Monoclinic Ba2HgO2Cl2 from first principles

This crystal was built from Sr2HgO2Cl2 (C2/m; itself a constructed crystal) by replacing Sr by Ba.

How was it computed?
The geometry is from r2SCAN (our DFT code, 500 eV cutoff) under symmetry constraints. Single-point runs followed with G0W0@PBE (VASP). Values from PBEsol (our DFT code) follow a separate relaxation.

Computing times, on virtual CPUs of a shared AMD EPYC server
Method | k-points | One run
r2SCAN (our DFT code) | 7×7×4 | 55 s on 1 CPU
PBEsol (our DFT code) | 7×7×4 | 30 s on 1 CPU
r2SCAN+D3(BJ) (our DFT code) | 7×7×4 | 58 s on 2 CPUs
r2SCAN-L (VASP) | 7×7×4 | not given
HSE06 (VASP) | 4×4×2 | not given
DSH (our DFT code) | 4×4×2 | 78 s on 1 CPU
G0W0@PBE (VASP) | 4×4×2 | not given
evGW@r2SCAN (VASP) | 3×3×2 | not given
G0W0+BSE (VASP) | 6×6×4 | not given
One run is the wall time to compute the 7-atom cell from scratch, at fixed geometry with those k-points, plus any analysis of its bands, orbitals and charges, which differs between methods. One run of DSH (our DFT code) leaves out the run for its permittivity. The time of a method with +BSE in its name includes its semilocal bands and screening, but not the run whose gap it borrows.

The G0W0@PBE gap is rough, as its basis and k-mesh aren't fully converged. Spin-orbit coupling is left out of the properties listed below, though the crystal holds Hg.

Where are the atoms?
The crystal is monoclinic (C2/m). Its primitive cell in extended XYZ format, in Å:
7
Lattice="-2.1064 -5.992 -0.0988 2.1064 -5.992 -0.0988 0 4.0176 6.9692" pbc="T T T"
O 0 -1.935 0.441
O 0 -6.031 6.331
Cl 0 -2.541 4.336
Cl 0 -5.426 2.436
Ba 0 0.717 5.16
Ba 0 -8.683 1.611
Hg 0 0 0

What is known of its stability?
At 0 K, r2SCAN finds no imaginary vibration at the zone centre.

What does the calculation predict?
Property | r2SCAN | G0W0@PBE | PBEsol
Band gap (eV) | 4.02 | 5.30 | 3.53
Formation energy (eV/atom) | −2.334 | n/a | −2.147
Volume per atom (Å³) | 24.89 | n/a | 24.01
Mean static permittivity | 10.2 | n/a | 11.3
Bulk modulus (GPa) | n/a | n/a | 40
Harmonic-mean electron mass (m_e) | 0.633 | n/a | 0.598

In r2SCAN the gap is indirect; the valence edge is mainly O p. evGW@r2SCAN tends to overestimate gaps. The self-consistent evGW@r2SCAN in the program VASP gives a band gap of 6.27 eV. The hybrid DSH in our DFT code disagrees on the band gap, giving 6.80 eV. Excitons were added by the Bethe-Salpeter equation (G0W0+BSE, in VASP), on PBEsol bands moved rigidly to the gap of G0W0@PBE. In tests, such excitons' binding energies lay up to 35% above those of published calculations. The ions are held still. In a polar crystal their screening weakens the real binding, at times severalfold if it is well under 1 eV. The equation's k-mesh and limited bands can put its refractive index 5% off, or 10% near the absorption edge. Too narrow a borrowed gap puts the excitons too low by as much, and an index too high. In G0W0+BSE, the lowest direct exciton's binding energy is 1.62 eV, the lowest bright exciton's energy is 4.86 eV and the mean refractive index at 589 nm is 1.97. The binding energy counts from the smallest direct gap, and that exciton is dark or weak.